Relaxed structures from a DFT study of the asymmetric 48.9° grain boundary (1 -4 0)/(-10 -2 7) (Σ51) in CsCl-type RhAl

They can include metastable forms and reference structures, such as a clean host or a free molecule. Learned potentials proposed many of the starting structures, and made any amorphous part.

A form of the boundary (129 Al and 129 Rh atoms), relaxed in r2SCAN:
258
Lattice="8.9356 0 0.0075 0 12.2808 0.0009 3.4964 5.384 32.1123" pbc="T T T"
Rh 7.447 6.135 0.007
Al 2.977 1.446 0.377
Al 5.958 1.446 0.373
Al 8.938 1.446 0.376
Rh 1.488 9.024 0.711
Rh 4.464 9.03 0.697
Rh 7.446 9.023 0.702
Al 2.979 4.328 1.103
Al 5.957 4.326 1.107
Al 8.939 4.326 1.103
Rh 1.49 11.918 1.443
Rh 4.465 11.921 1.434
Rh 7.446 11.927 1.419
Al 2.979 7.206 1.797
Al 5.955 7.209 1.802
Al 8.935 7.205 1.803
Rh 1.49 2.531 2.189
Rh 4.467 2.526 2.186
Rh 7.447 2.528 2.188
Al 2.973 10.109 2.525
Al 5.955 10.111 2.514
Al 8.933 10.11 2.515
Rh 1.488 5.404 2.902
Rh 4.469 5.403 2.89
Rh 7.453 5.393 2.913
Al 2.975 0.725 3.286
Al 5.946 0.725 3.272
Al 8.943 0.723 3.285
Rh 1.486 8.27 3.595
Rh 4.459 8.288 3.551
Rh 7.45 8.273 3.565
Al 8.938 3.605 4.047
Al 2.99 3.607 4.055
Al 5.955 3.602 4.052
Rh 7.449 11.203 4.239
Rh 1.483 11.188 4.311
Rh 4.45 11.198 4.287
Al 5.98 6.438 4.726
Al 2.976 6.47 4.728
Al 8.938 6.456 4.765
Rh 1.495 1.792 5.094
Rh 4.458 1.805 5.086
Rh 7.452 1.792 5.075
Al 5.922 9.333 5.341
Al 2.938 9.346 5.391
Al 8.95 9.326 5.361
Rh 1.504 4.651 5.856
Rh 4.47 4.656 5.862
Rh 7.451 4.669 5.867
Al 5.986 12.302 6.125
Al 2.935 12.256 6.232
Al 8.952 12.264 6.289
Rh 4.511 7.532 6.402
Rh 7.45 7.549 6.484
Rh 1.464 7.553 6.547
Al 8.947 2.786 6.897
Rh 7.407 10.386 6.907
Al 5.914 2.873 6.987
Rh 4.443 10.437 7.04
Al 2.957 2.883 7.191
Rh 1.413 10.364 7.183
Al 3.022 5.869 7.512
Al 8.961 5.783 7.791
Al 6.022 5.923 7.98
Rh 4.517 13.305 7.952
Rh 7.437 13.322 8.027
Rh 1.588 13.184 8.121
Al 3.247 8.695 8.175
Rh 6.036 8.536 8.62
Al 8.669 8.59 8.576
Rh 7.493 3.874 8.668
Al 5.939 11.263 8.672
Rh 8.385 10.988 9.237
Al 9.682 2.878 9.423
Rh 1.791 7.232 9.418
Al 1.781 10.541 9.615
Rh 3.194 2.707 9.887
Al 5.786 2.359 9.96
Al 2.767 5.076 9.959
Al 3.635 12.506 10.071
Al 4.657 7.353 10.224
Rh 4.206 10.008 10.151
Rh 5.251 4.903 10.355
Al 6.79 9.628 10.722
Rh 7.229 7.065 10.817
Rh 6.258 12.241 10.781
Al 7.71 4.567 10.997
Rh 8.156 2.048 11.148
Rh 9.233 9.2 11.342
Al 8.744 11.844 11.363
Al 9.62 6.665 11.516
Rh 10.184 4.13 11.661
Al 1.752 13.888 11.68
Al 2.722 8.822 11.847
Rh 2.277 11.371 11.922
Al 3.776 3.753 12.149
Rh 3.209 6.333 12.065
Rh 4.226 13.555 12.35
Al 4.751 11.034 12.435
Rh 5.201 8.501 12.539
Al 5.728 5.972 12.592
Rh 6.194 3.44 12.823
Al 6.713 13.224 12.983
Al 7.697 8.123 13.088
Rh 7.21 10.649 13.082
Rh 8.195 5.593 13.281
Al 8.682 3.053 13.394
Al 9.699 10.265 13.634
Rh 9.22 12.828 13.57
Rh 10.198 7.76 13.768
Al 1.751 5.227 13.887
Rh 2.257 2.693 14.039
Al 2.78 12.46 14.146
Rh 3.256 9.911 14.281
Al 3.746 7.407 14.351
Rh 4.223 4.883 14.462
Al 4.731 14.62 14.602
Al 5.725 9.555 14.85
Rh 5.243 12.088 14.767
Rh 6.224 7.036 14.939
Al 6.704 4.503 15.057
Rh 7.228 14.251 15.243
Rh 8.207 9.2 15.44
Al 7.721 11.722 15.358
Al 8.705 6.681 15.558
Rh 9.191 4.147 15.67
Al 9.714 13.894 15.835
Rh 10.204 11.359 15.943
Al 1.762 8.834 16.054
Rh 2.255 6.308 16.166
Al 2.745 3.773 16.274
Rh 3.268 13.52 16.439
Al 3.754 10.986 16.551
Rh 4.251 8.467 16.669
Al 4.738 5.945 16.751
Rh 5.231 3.416 16.866
Al 5.755 13.165 17.052
Rh 6.235 10.631 17.17
Rh 7.216 5.579 17.342
Al 6.733 8.112 17.259
Al 7.728 3.047 17.507
Rh 8.236 12.784 17.647
Rh 9.203 7.756 17.828
Al 8.713 10.26 17.758
Al 9.679 5.208 17.963
Rh 10.202 14.975 18.07
Al 10.708 12.441 18.222
Rh 2.261 9.907 18.341
Rh 3.239 4.84 18.539
Al 2.76 7.402 18.475
Al 3.777 14.614 18.714
Rh 4.264 12.074 18.828
Rh 5.249 7.018 19.027
Al 4.762 9.545 19.021
Al 5.746 4.443 19.126
Rh 6.265 14.228 19.286
Al 6.73 11.695 19.517
Rh 7.258 9.166 19.57
Al 7.708 6.633 19.674
Rh 8.232 4.112 19.759
Rh 9.25 11.335 20.044
Al 8.682 13.914 19.96
Rh 10.182 6.296 20.187
Al 9.737 8.846 20.262
Al 10.707 3.779 20.428
Rh 2.275 13.537 20.448
Al 2.839 11.003 20.593
Al 3.714 5.823 20.746
Rh 3.226 8.467 20.767
Rh 4.303 15.619 20.961
Al 4.749 13.101 21.112
Rh 6.201 5.426 21.328
Rh 5.23 10.602 21.292
Al 5.669 8.039 21.387
Rh 7.208 12.764 21.754
Al 7.802 10.314 21.885
Al 8.824 5.161 22.038
Rh 8.253 7.66 21.957
Al 6.673 15.308 22.149
Al 9.692 12.591 22.15
Rh 9.265 14.96 22.222
Al 10.678 7.126 22.494
Rh 10.668 10.435 22.691
Al 2.777 14.789 22.686
Rh 4.074 6.679 22.872
Al 6.52 6.404 23.437
Rh 4.966 13.793 23.441
Al 3.79 9.078 23.533
Rh 6.423 9.132 23.489
Al 9.212 8.972 23.934
Rh 10.871 4.483 23.988
Rh 5.022 4.345 24.082
Al 6.437 11.744 24.129
Rh 7.942 4.362 24.157
Al 3.498 11.885 24.318
Al 9.437 11.798 24.597
Rh 11.046 7.303 24.926
Al 9.502 14.784 24.918
Rh 8.016 7.23 25.069
Al 6.545 14.795 25.122
Rh 5.052 7.281 25.202
Al 3.512 14.881 25.212
Rh 5.009 10.118 25.625
Rh 10.995 10.114 25.562
Rh 7.948 10.135 25.707
Al 3.507 5.403 25.82
Al 9.523 5.411 25.877
Al 6.473 5.365 25.984
Rh 5.008 12.998 26.241
Rh 7.989 13.011 26.247
Rh 10.954 13.016 26.253
Al 3.509 8.341 26.748
Al 9.521 8.321 26.718
Al 6.537 8.334 26.768
Rh 5.007 15.875 27.034
Rh 8.001 15.863 27.023
Rh 10.964 15.875 27.015
Al 3.521 11.212 27.344
Al 6.479 11.229 27.383
Al 9.483 11.197 27.381
Rh 8.009 6.47 27.822
Rh 10.976 6.479 27.797
Rh 5.01 6.464 27.87
Al 3.521 14.062 28.062
Al 6.504 14.065 28.057
Al 9.469 14.06 28.054
Rh 5.009 9.395 28.544
Rh 10.973 9.397 28.514
Rh 8 9.379 28.558
Al 3.516 16.944 28.824
Al 6.513 16.942 28.837
Al 9.484 16.942 28.823
Rh 5.006 12.274 29.196
Rh 7.99 12.264 29.219
Rh 10.971 12.263 29.207
Al 3.525 7.558 29.594
Al 6.504 7.556 29.595
Al 9.486 7.558 29.584
Rh 5.012 15.139 29.921
Rh 7.992 15.141 29.923
Rh 10.969 15.136 29.92
Al 3.524 10.462 30.306
Al 6.504 10.458 30.307
Al 9.48 10.461 30.312
Rh 5.013 5.74 30.69
Rh 7.994 5.747 30.675
Rh 10.969 5.749 30.666
Al 3.52 13.341 31.006
Al 6.502 13.341 31.002
Al 9.48 13.339 31.006
Rh 5.013 8.644 31.406
Rh 7.995 8.637 31.412
Rh 10.971 8.643 31.397
Al 3.521 16.221 31.733
Al 6.501 16.221 31.735
Al 9.482 16.221 31.732
Rh 5.012 11.532 32.102
Rh 7.964 11.524 32.112

A form of the boundary (136 Al and 136 Rh atoms), relaxed in r2SCAN:
272
Lattice="8.9356 0 0.0022 0 12.2808 -0.0058 4.4657 0.3937 33.7914" pbc="T T T"
Al 4.468 0 0
Al 1.49 12.279 0.001
Al 7.453 12.267 -0.007
Rh 2.979 7.588 0.343
Rh 5.958 7.584 0.367
Rh 8.935 7.588 0.362
Al 1.488 2.886 0.725
Al 4.468 2.884 0.726
Al 7.447 2.884 0.724
Rh 2.978 10.475 1.08
Rh 5.957 10.473 1.079
Rh 8.933 10.472 1.095
Al 1.488 5.772 1.444
Al 4.469 5.77 1.448
Al 7.451 5.769 1.451
Rh 2.976 1.076 1.804
Rh 5.957 1.081 1.794
Rh 8.936 1.078 1.796
Al 1.493 8.669 2.181
Al 4.47 8.667 2.175
Al 7.441 8.664 2.182
Rh 2.977 3.958 2.52
Rh 5.96 3.96 2.535
Rh 8.935 3.963 2.525
Al 1.484 11.551 2.913
Al 4.471 11.551 2.916
Al 7.438 11.553 2.91
Rh 5.969 6.845 3.249
Rh 2.981 6.854 3.193
Rh 8.935 6.852 3.242
Al 1.48 2.142 3.644
Al 4.46 2.146 3.629
Al 7.453 2.137 3.632
Rh 2.986 9.747 3.942
Rh 5.958 9.747 3.969
Rh 8.918 9.73 3.988
Al 1.484 5.037 4.362
Al 4.481 5.032 4.351
Al 7.448 5.042 4.375
Rh 2.976 0.348 4.675
Rh 5.96 0.339 4.706
Rh 8.913 0.344 4.69
Al 4.496 7.898 5.049
Al 1.491 7.934 5.06
Al 7.461 7.911 5.097
Rh 2.962 3.229 5.41
Rh 5.978 3.189 5.409
Rh 8.921 3.225 5.427
Al 1.465 10.786 5.751
Al 7.377 10.821 5.893
Rh 2.987 6.137 5.998
Al 4.565 10.863 5.963
Rh 5.984 6.092 6.159
Rh 8.94 6.1 6.163
Al 4.493 1.454 6.503
Al 1.422 1.448 6.582
Al 7.365 1.317 6.748
Rh 5.979 8.93 6.836
Rh 3.05 8.999 6.756
Rh 8.918 8.997 6.912
Al 7.443 4.24 7.24
Al 4.521 4.269 7.166
Al 1.345 4.234 7.408
Rh 2.903 11.941 7.432
Rh 8.919 11.814 7.537
Al 1.547 7.307 7.83
Al 7.505 7.189 8.127
Rh 3.033 2.541 8.321
Rh 5.943 2.546 8.42
Al 4.593 7.503 8.445
Rh 8.983 2.335 8.474
Al 1.773 10.112 8.538
Rh 3.022 5.516 8.6
Al 4.484 0.429 8.948
Al 7.186 9.999 8.881
Rh 4.569 10.074 8.929
Rh 5.951 5.376 8.993
Rh 6.83 0.122 9.377
Al 8.139 4.321 9.791
Rh 9.243 8.669 9.788
Al 9.179 11.923 9.955
Al 4.264 3.845 10.344
Al 10.289 6.52 10.293
Al 2.09 1.649 10.395
Rh 1.628 4.082 10.384
Rh 2.701 11.472 10.495
Al 3.207 8.862 10.61
Rh 3.84 6.415 10.912
Rh 4.729 1.428 11.083
Al 5.28 11.113 11.052
Rh 5.743 8.561 11.198
Al 6.264 6.047 11.349
Rh 6.613 3.511 11.505
Al 7.209 1.007 11.579
Rh 7.711 10.68 11.657
Al 8.129 8.139 11.885
Rh 8.682 5.609 12.02
Al 9.127 3.046 12.078
Al 10.144 10.281 12.184
Rh 9.677 0.542 12.252
Rh 1.709 7.802 12.434
Al 2.273 5.221 12.554
Rh 2.708 2.724 12.726
Al 3.233 0.226 12.772
Rh 3.692 9.985 12.905
Al 4.245 7.481 13.053
Rh 4.703 4.91 13.228
Al 5.187 2.407 13.319
Al 6.194 9.605 13.448
Rh 5.698 12.125 13.408
Rh 6.705 7.064 13.662
Al 7.178 4.52 13.756
Rh 7.688 2 13.893
Al 8.178 11.737 13.966
Rh 8.69 9.24 14.123
Al 9.184 6.697 14.253
Rh 9.675 4.166 14.409
Al 10.186 1.644 14.492
Rh 10.673 11.388 14.623
Al 2.234 8.879 14.707
Rh 2.713 6.351 14.855
Al 3.223 3.808 14.969
Rh 3.725 1.274 15.114
Al 4.216 11.035 15.193
Rh 4.724 8.509 15.321
Al 5.203 5.967 15.446
Rh 5.719 3.433 15.603
Al 6.204 0.911 15.694
Rh 6.7 10.668 15.794
Al 7.203 8.144 15.917
Rh 7.69 5.609 16.06
Al 8.194 3.077 16.18
Rh 8.682 0.555 16.288
Al 9.19 10.312 16.401
Rh 9.68 7.781 16.534
Al 10.178 5.246 16.664
Rh 10.672 2.719 16.787
Al 2.237 12.47 16.889
Rh 2.737 9.94 17.003
Al 3.231 7.412 17.126
Rh 3.73 4.878 17.256
Al 4.219 2.346 17.39
Rh 4.728 12.103 17.502
Al 5.215 9.582 17.611
Rh 5.72 7.05 17.731
Al 6.207 4.514 17.874
Rh 6.709 1.99 17.997
Al 7.205 11.748 18.097
Rh 7.69 9.226 18.187
Al 8.206 6.691 18.345
Rh 8.685 4.149 18.469
Al 9.194 1.624 18.598
Rh 9.685 11.385 18.677
Al 10.187 8.851 18.822
Rh 10.696 6.308 18.936
Al 11.175 3.78 19.083
Rh 2.736 1.271 19.168
Al 3.223 11.015 19.299
Rh 3.735 8.493 19.381
Al 4.225 5.961 19.538
Rh 4.72 3.418 19.667
Al 5.231 0.922 19.825
Rh 5.721 10.659 19.898
Al 6.232 8.138 20.034
Rh 6.705 5.594 20.128
Al 7.215 3.054 20.343
Rh 7.711 0.534 20.383
Al 8.223 10.252 20.471
Rh 8.706 7.749 20.562
Al 9.165 5.178 20.737
Rh 9.718 2.674 20.885
Al 10.177 12.433 21.019
Rh 10.702 9.935 21.065
Al 11.136 7.438 21.236
Rh 11.7 4.856 21.357
Rh 3.732 12.116 21.539
Al 3.266 2.378 21.607
Al 4.283 9.613 21.712
Rh 4.728 7.049 21.771
Al 5.281 4.519 21.905
Rh 5.698 1.979 22.133
Al 6.2 11.651 22.212
Rh 6.796 9.148 22.286
Al 7.145 6.612 22.442
Rh 7.666 4.097 22.593
Al 8.129 1.546 22.739
Rh 8.681 11.231 22.707
Rh 9.57 6.244 22.879
Al 10.203 3.796 23.18
Rh 10.709 1.187 23.296
Rh 11.782 8.577 23.407
Al 9.145 8.814 23.447
Al 11.319 11.01 23.395
Al 3.12 6.138 23.498
Al 4.231 0.735 23.835
Rh 4.167 3.99 24.002
Al 5.271 8.337 23.999
Rh 6.58 12.536 24.414
Rh 7.458 7.282 24.798
Al 8.925 12.229 24.843
Rh 8.841 2.585 24.861
Al 6.223 2.66 24.909
Rh 10.387 7.142 25.191
Al 11.636 2.546 25.252
Al 8.816 5.155 25.345
Rh 4.427 10.324 25.317
Rh 7.466 10.112 25.37
Rh 10.377 10.118 25.469
Al 5.905 5.47 25.663
Al 11.862 5.352 25.961
Rh 4.491 0.845 26.253
Rh 10.506 0.718 26.358
Al 12.065 8.425 26.383
Al 5.967 8.418 26.551
Al 8.888 8.39 26.625
Rh 4.492 3.662 26.879
Rh 7.431 3.729 26.955
Rh 10.359 3.66 27.034
Al 6.044 11.341 27.043
Al 11.987 11.211 27.209
Al 8.917 11.205 27.287
Rh 4.469 6.559 27.628
Rh 7.425 6.567 27.632
Al 8.844 1.796 27.827
Rh 10.422 6.521 27.792
Al 6.032 1.837 27.898
Al 11.944 1.872 28.04
Rh 4.488 9.433 28.364
Rh 10.447 9.43 28.381
Rh 7.431 9.469 28.381
Al 5.949 4.748 28.693
Al 11.918 4.724 28.73
Al 8.913 4.761 28.742
Rh 4.497 12.314 29.1
Rh 7.449 12.32 29.084
Rh 10.434 12.31 29.115
Al 5.962 7.616 29.416
Al 8.928 7.626 29.439
Al 11.925 7.621 29.428
Rh 4.492 2.929 29.803
Rh 7.451 2.912 29.822
Rh 10.423 2.911 29.848
Al 11.929 10.516 30.147
Al 5.956 10.522 30.158
Al 8.949 10.513 30.161
Rh 4.475 5.807 30.549
Rh 7.44 5.813 30.541
Rh 10.429 5.804 30.597
Al 5.971 1.106 30.88
Al 8.938 1.108 30.874
Al 11.926 1.108 30.877
Rh 4.475 8.695 31.265
Rh 7.449 8.699 31.255
Rh 10.433 8.701 31.271
Al 5.969 3.994 31.608
Al 8.939 3.992 31.615
Al 11.916 3.99 31.609
Rh 4.473 11.58 31.994
Rh 7.453 11.578 31.996
Rh 10.434 11.582 31.986
Al 5.958 6.889 32.339
Al 8.941 6.888 32.342
Al 11.922 6.887 32.347
Rh 4.477 2.187 32.696
Rh 7.452 2.186 32.712
Rh 10.431 2.183 32.711
Al 5.963 9.775 33.067
Al 8.941 9.775 33.064
Al 11.921 9.773 33.065
Rh 4.474 5.071 33.428
Rh 7.451 5.074 33.424
Rh 10.43 5.071 33.447
